Relaxed point defects in Hg2Cd3SeS4 (I-4m2)

Each is one defect in a periodic cell, named by the atoms that it adds and removes. Nearby atoms may have rearranged, and its site needn't be the most stable one. Unless it was free, the lattice is the bulk crystal's, which may come from another functional.

Na in place of one Cd atom (Cd26Hg18NaS36Se9, charge +1), relaxed in r2SCAN+rVV10:
90
Lattice="12.5579 0 0 0 12.5579 0 6.279 6.279 14.7801" pbc="T T T"
Cd 8.363 8.438 0.035
Cd 12.524 8.363 0.018
Cd 4.133 8.505 0.012
Cd 12.567 12.526 0.024
Cd 0.14 4.136 0.108
Cd 3.791 4.27 0.318
S 8.368 2.128 1.382
S 8.392 6.274 1.375
S 12.599 2.033 1.496
S 4.21 2.121 1.456
S 12.604 6.271 1.459
S 4.182 6.399 1.473
S 12.537 10.443 1.459
S 8.39 10.519 1.488
S 4.138 10.565 1.488
Cd 10.45 2.074 2.848
Cd 6.33 6.297 2.834
Cd 10.47 6.3 2.834
Cd 2.115 2.063 2.941
Cd 6.33 2.102 2.875
Cd 2.052 10.468 2.896
Cd 6.265 10.496 2.853
Cd 10.467 10.492 2.917
Cd 2.087 6.347 2.967
S 6.307 4.212 4.249
S 10.427 4.191 4.238
S 2.095 4.191 4.313
S 6.245 8.386 4.258
S 10.475 8.367 4.296
S 2.071 12.545 4.349
S 6.267 12.58 4.301
S 10.454 12.584 4.336
S 2.084 8.419 4.375
Hg 4.243 4.141 5.706
Hg 12.493 4.167 5.695
Hg 8.34 8.361 5.69
Hg 4.181 12.512 5.748
Hg 8.378 4.247 5.76
Hg 4.208 8.393 5.802
Hg 12.523 8.407 5.819
Hg 12.55 12.524 5.797
Hg 8.355 12.566 5.794
Se 4.271 6.231 7.328
Se 12.565 6.24 7.35
Se 8.327 10.433 7.325
Se 8.27 14.701 7.337
Se 8.417 6.317 7.371
Se 4.189 10.481 7.429
Se 4.205 14.623 7.379
Se 12.355 14.649 7.382
Se 12.563 10.475 7.456
Hg 14.554 15.119 8.587
Hg 14.706 6.075 8.855
Hg 6.333 6.278 8.983
Hg 10.499 6.314 8.999
Hg 14.68 10.152 8.993
Hg 6.322 10.459 9.022
Hg 10.395 10.473 8.969
Hg 6.283 14.66 9.068
Hg 10.256 14.688 9.083
S 10.132 12.545 10.35
S 14.829 8.081 10.422
S 6.375 8.355 10.461
S 10.547 8.404 10.47
S 6.073 12.548 10.472
S 14.625 16.666 10.532
S 6.283 16.761 10.481
S 10.465 16.794 10.488
S 14.367 11.746 11.131
Cd 12.72 8.393 11.754
Na 12.194 13.105 11.755
Cd 16.867 8.25 11.914
Cd 8.46 8.342 11.894
Cd 8.177 12.613 11.889
Cd 16.766 16.66 11.913
Cd 8.372 16.759 11.92
Cd 12.518 16.893 11.981
Cd 16.691 12.408 12.068
S 13.284 10.764 12.653
S 8.41 10.479 13.285
S 16.764 6.182 13.364
S 8.369 6.289 13.355
S 12.564 6.463 13.361
S 16.973 10.294 13.404
S 16.716 14.58 13.353
S 8.328 14.67 13.354
S 12.537 14.929 13.509
Cd 14.845 10.471 14.728
Cd 10.46 6.314 14.763
Cd 14.665 6.276 14.775

Na in place of one Cd atom (Cd53Hg36NaS72Se18, charge -1), relaxed in r2SCAN+rVV10:
180
Lattice="-12.5579 -12.5579 0 -2.093 -10.4649 14.7801 -16.7439 8.372 0" pbc="T T T"
Cd -12.554 -12.559 0.008
Cd -12.554 -8.371 0.004
Cd -8.379 -8.37 0.004
Cd -25.116 -4.187 0.007
Cd -20.933 -4.185 0.003
Cd -16.739 -4.187 0
Cd -4.187 -4.183 0.002
Cd -20.937 0.006 -0.001
Cd -16.739 0 -0.001
Cd -4.188 0.002 0.004
Cd -16.735 4.182 0.004
Cd -12.551 4.182 0.006
Cd -8.374 4.182 0.002
S -16.732 -10.462 1.442
S -12.555 -10.468 1.441
S -25.118 -6.278 1.442
S -20.932 -6.276 1.435
S -16.749 -6.281 1.436
S -25.117 -2.095 1.441
S -20.931 -2.089 1.433
S -16.749 -2.093 1.435
S -12.567 -2.094 1.423
S -8.362 -2.092 1.425
S -4.176 -2.091 1.442
S -20.922 2.095 1.437
S -16.745 2.091 1.438
S -16.74 6.276 1.441
S -12.574 -6.295 1.455
S -8.359 -6.295 1.453
S -12.571 2.105 1.454
S -8.354 2.108 1.453
Cd -10.466 -2.092 2.834
Cd -18.825 -10.459 2.879
Cd -14.644 -10.469 2.882
Cd -10.465 -10.467 2.881
Cd -27.208 -6.273 2.882
Cd -23.023 -6.28 2.872
Cd -18.841 -6.274 2.868
Cd -14.661 -6.283 2.878
Cd -10.466 -6.28 2.86
Cd -6.27 -6.282 2.872
Cd -23.023 -2.094 2.871
Cd -18.839 -2.092 2.868
Cd -14.645 -2.092 2.857
Cd -6.284 -2.09 2.861
Cd -2.088 -2.088 2.882
Cd -18.834 2.093 2.872
Cd -14.658 2.096 2.879
Cd -10.462 2.092 2.857
S -18.835 -12.558 4.299
S -14.641 -12.558 4.317
S -10.472 -12.556 4.315
S -27.215 -8.37 4.306
S -23.016 -8.376 4.294
S -18.838 -8.36 4.302
S -14.652 -8.373 4.309
S -10.465 -8.367 4.302
S -6.267 -8.374 4.3
S -23.019 -4.186 4.299
S -18.838 -4.182 4.301
S -14.655 -4.181 4.298
S -10.466 -4.179 4.285
S -6.283 -4.186 4.292
S -2.09 -4.189 4.302
S -18.835 -0.001 4.3
S -14.653 -0.004 4.298
S -10.464 -0.005 4.286
Hg -20.934 -12.558 5.764
Hg -16.745 -12.556 5.782
Hg -12.558 -12.557 5.826
Hg -29.304 -8.359 5.787
Hg -25.112 -8.376 5.765
Hg -20.931 -8.375 5.775
Hg -16.747 -8.372 5.776
Hg -12.556 -8.38 5.783
Hg -8.368 -8.367 5.768
Hg -25.115 -4.184 5.782
Hg -20.931 -4.188 5.778
Hg -16.743 -4.187 5.773
Hg -12.553 -4.185 5.761
Hg -8.378 -4.181 5.762
Hg -4.193 -4.19 5.766
Hg -20.927 -0.003 5.777
Hg -16.741 0 5.772
Hg -12.552 -0.001 5.762
Se -16.75 -14.663 7.376
Se -12.556 -14.663 7.415
Se -25.119 -10.472 7.384
Se -20.933 -10.468 7.39
Se -16.745 -10.456 7.383
Se -8.367 -10.452 7.377
Se -12.557 -10.449 7.413
Se -25.107 -6.291 7.374
Se -20.926 -6.282 7.393
Se -16.739 -6.273 7.392
Se -12.555 -6.269 7.384
Se -8.371 -6.268 7.386
Se -4.187 -6.283 7.391
Se -20.928 -2.096 7.393
Se -16.744 -2.093 7.389
Se -12.557 -2.093 7.383
Se -8.374 -2.091 7.386
Se -16.745 2.087 7.387
Hg -18.83 -14.646 9.006
Hg -14.668 -14.613 9.032
Hg -10.446 -14.606 9.035
Hg -27.212 -10.454 9.011
Hg -23.028 -10.457 9.007
Hg -18.828 -10.471 9.005
Hg -14.659 -10.511 9.044
Hg -10.453 -10.51 9.038
Hg -6.29 -10.469 9.007
Hg -23.032 -6.273 9.008
Hg -18.832 -6.288 9.011
Hg -14.643 -6.29 9.013
Hg -10.465 -6.287 9.012
Hg -6.281 -6.278 9.013
Hg -2.092 -6.273 9.013
Hg -18.836 -2.096 9.009
Hg -14.648 -2.094 9.005
Hg -10.465 -2.09 9.005
S -18.83 -16.741 10.483
S -14.64 -16.748 10.472
S -27.211 -12.56 10.474
S -23.038 -12.553 10.479
S -18.879 -12.558 10.479
S -14.744 -12.564 10.458
S -10.366 -12.558 10.459
S -27.215 -8.373 10.47
S -23.026 -8.368 10.485
S -18.831 -8.377 10.486
S -14.64 -8.37 10.473
S -10.471 -8.368 10.471
S -6.283 -8.374 10.484
S -22.976 -4.185 10.479
S -18.817 -4.19 10.481
S -14.644 -4.183 10.476
S -10.459 -4.18 10.477
S -18.839 -0.006 10.479
Cd -20.925 -16.746 11.913
Cd -16.724 -16.731 11.91
Cd -12.555 -16.749 11.939
Cd -29.302 -12.576 11.908
Cd -20.952 -12.557 11.919
Cd -16.773 -12.559 11.907
Na -12.557 -12.562 11.9
Cd -8.336 -12.555 11.909
Cd -25.125 -12.546 11.914
Cd -25.133 -8.354 11.91
Cd -20.929 -8.372 11.911
Cd -16.725 -8.388 11.91
Cd -12.554 -8.368 11.941
Cd -8.389 -8.385 11.911
Cd -4.188 -8.37 11.913
Cd -20.903 -4.186 11.922
Cd -16.73 -4.198 11.916
Cd -12.553 -4.17 11.909
S -12.559 -18.873 13.348
S -16.741 -18.833 13.344
S -25.118 -14.637 13.349
S -25.121 -10.454 13.346
S -16.738 -6.289 13.348
S -8.371 -6.283 13.345
S -12.557 -6.244 13.349
S -20.933 -14.653 13.35
S -16.746 -14.651 13.356
S -12.557 -14.726 13.384
S -8.367 -14.647 13.358
S -20.934 -10.462 13.351
S -16.745 -10.467 13.356
S -8.367 -10.465 13.358
S -4.18 -10.462 13.353
S -12.556 -10.395 13.381
S -20.922 -6.281 13.353
S -16.742 -2.107 13.35
Cd -18.835 -18.839 14.778
Cd -14.623 -14.67 14.772
Cd -10.492 -14.667 14.774
Cd -14.621 -10.45 14.771
Cd -10.492 -10.448 14.773

One interstitial H atom (Cd27HHg18S36Se9, charge +1), loosely relaxed in r2SCAN+rVV10:
91
Lattice="12.5579 0 0 0 12.5579 0 6.279 6.279 14.7801" pbc="T T T"
S 4.167 2.091 1.426
S 8.369 2.091 1.428
S 12.547 2.091 1.408
S 4.146 6.279 1.412
S 8.359 6.263 1.417
S 12.54 6.281 1.429
S 4.143 10.468 1.412
S 8.355 10.483 1.418
S 12.538 10.462 1.432
Cd 2.068 2.093 2.843
Cd 6.267 2.091 2.835
Cd 10.469 2.091 2.845
Cd 6.225 6.191 2.803
Cd 6.22 10.555 2.804
Cd 2.069 6.238 2.851
Cd 10.451 6.265 2.856
Cd 2.068 10.507 2.855
Cd 10.447 10.479 2.856
H 7.743 8.373 3.493
S 2.082 8.371 4.248
S 6.594 8.372 4.199
S 2.038 4.172 4.294
S 6.248 4.168 4.293
S 10.474 4.18 4.282
S 10.425 8.371 4.294
S 2.038 12.572 4.295
S 6.244 12.575 4.295
S 10.473 12.562 4.284
Hg 4.124 4.113 5.711
Hg 8.368 4.113 5.688
Hg 12.503 8.382 5.743
Hg 4.123 12.645 5.714
Hg 8.366 12.644 5.686
Hg 12.521 4.202 5.811
Hg 12.521 12.554 5.812
Hg 3.678 8.38 6.141
Hg 8.68 8.371 6.196
Se 8.392 6.137 7.428
Se 4.262 6.2 7.378
Se 12.6 6.307 7.389
Se 12.591 10.448 7.394
Se 4.251 10.555 7.387
Se 8.383 10.612 7.422
Se 4.193 14.657 7.405
Se 8.383 14.654 7.388
Se 12.555 14.655 7.393
Hg 10.528 6.24 9.035
Hg 14.706 6.227 9.022
Hg 10.511 10.488 9.036
Hg 14.692 10.504 9.031
Hg 6.304 14.642 9.003
Hg 10.474 14.643 9.013
Hg 14.647 14.645 9
Hg 6.329 6.3 9.074
Hg 6.326 10.427 9.069
S 14.648 8.366 10.438
S 6.273 8.367 10.516
S 10.455 8.366 10.454
S 6.265 12.56 10.469
S 10.457 12.57 10.496
S 14.639 12.575 10.494
S 6.266 16.729 10.471
S 10.463 16.721 10.497
S 14.642 16.721 10.491
Cd 8.393 8.368 11.923
Cd 12.555 8.372 11.883
Cd 16.706 8.369 11.912
Cd 8.351 12.562 11.905
Cd 12.546 12.558 11.926
Cd 16.742 12.567 11.909
Cd 8.356 16.733 11.902
Cd 12.552 16.738 11.927
Cd 16.742 16.729 11.91
S 8.358 6.268 13.33
S 12.552 6.288 13.333
S 16.747 6.271 13.324
S 8.36 10.468 13.332
S 12.551 10.453 13.336
S 16.746 10.466 13.325
S 8.354 14.648 13.337
S 16.74 14.648 13.348
S 12.55 14.647 13.357
Cd 14.656 6.293 14.75
Cd 10.452 6.289 14.753
Cd 6.273 10.469 14.768
Cd 10.452 10.454 14.758
Cd 14.655 10.45 14.753
Cd 10.445 14.652 14.759
Cd 14.649 14.653 14.774
Cd 18.832 14.652 14.774
Cd 18.829 18.828 14.767

One interstitial H atom (Cd27HHg18S36Se9, charge -1), relaxed in r2SCAN+rVV10:
91
Lattice="12.5579 0 0 0 12.5579 0 6.279 6.279 14.7801" pbc="T T T"
Cd 4.178 8.391 0.011
Cd 8.37 8.404 0.006
Cd 12.556 8.391 0.016
Cd 4.185 12.539 0.018
Cd 12.562 12.535 0.019
S 4.147 2.12 1.381
S 8.364 2.104 1.413
S 12.579 2.118 1.382
S 4.169 6.276 1.414
S 8.367 6.294 1.424
S 12.565 6.272 1.413
S 8.363 10.479 1.437
S 4.192 10.462 1.46
S 12.529 10.461 1.464
Cd 6.24 2.177 2.819
Cd 10.485 2.171 2.819
Cd 2.082 2.08 2.864
Cd 2.086 6.29 2.872
Cd 6.264 6.27 2.856
Cd 10.47 6.269 2.856
Cd 2.082 10.468 2.874
Cd 6.297 10.504 2.937
Cd 10.421 10.504 2.947
S 6.111 12.675 4.23
S 10.626 12.675 4.239
S 2.088 4.185 4.289
S 6.306 4.21 4.316
S 10.43 4.207 4.314
S 6.187 8.343 4.277
S 10.551 8.339 4.28
S 2.089 8.376 4.31
S 2.086 12.558 4.304
H 8.367 10.525 4.587
Hg 8.368 12.132 5.455
Hg 8.367 8.578 5.631
Hg 4.195 4.19 5.745
Hg 12.538 4.186 5.745
Hg 4.16 8.384 5.82
Hg 12.577 8.38 5.822
Hg 4.149 12.591 5.821
Hg 12.59 12.586 5.833
Hg 8.371 4.088 5.911
Se 8.361 14.352 7.18
Se 8.377 6.352 7.263
Se 4.187 6.266 7.405
Se 12.569 6.262 7.405
Se 4.245 10.482 7.427
Se 12.502 10.476 7.433
Se 4.174 14.692 7.421
Se 12.569 14.692 7.425
Se 8.393 10.402 7.611
Hg 6.354 6.258 8.944
Hg 10.404 6.255 8.942
Hg 14.655 10.46 8.942
Hg 6.382 14.633 8.902
Hg 10.349 14.633 8.886
Hg 14.659 6.279 9.023
Hg 6.31 10.437 9.149
Hg 14.653 14.661 9.051
Hg 10.455 10.443 9.185
S 6.303 16.71 10.423
S 10.443 16.705 10.42
S 6.26 8.284 10.523
S 10.496 8.277 10.53
S 14.656 8.385 10.477
S 14.652 12.543 10.475
S 6.257 12.609 10.498
S 10.49 12.621 10.506
S 14.655 16.756 10.514
Cd 8.376 8.333 11.912
Cd 12.59 8.352 11.936
Cd 16.726 8.352 11.931
Cd 8.37 12.59 11.886
Cd 12.58 12.583 11.922
Cd 16.728 12.579 11.918
Cd 8.375 16.733 11.888
Cd 12.521 16.739 11.882
Cd 16.786 16.738 11.888
S 8.372 10.47 13.279
S 12.56 10.471 13.333
S 16.741 10.47 13.331
S 8.372 6.245 13.352
S 12.552 6.253 13.352
S 16.752 6.255 13.352
S 8.366 14.66 13.351
S 12.552 14.67 13.355
S 16.746 14.665 13.353
Cd 6.299 10.481 14.732
Cd 10.443 10.486 14.735
Cd 14.651 10.479 14.772
Cd 14.653 18.826 14.778
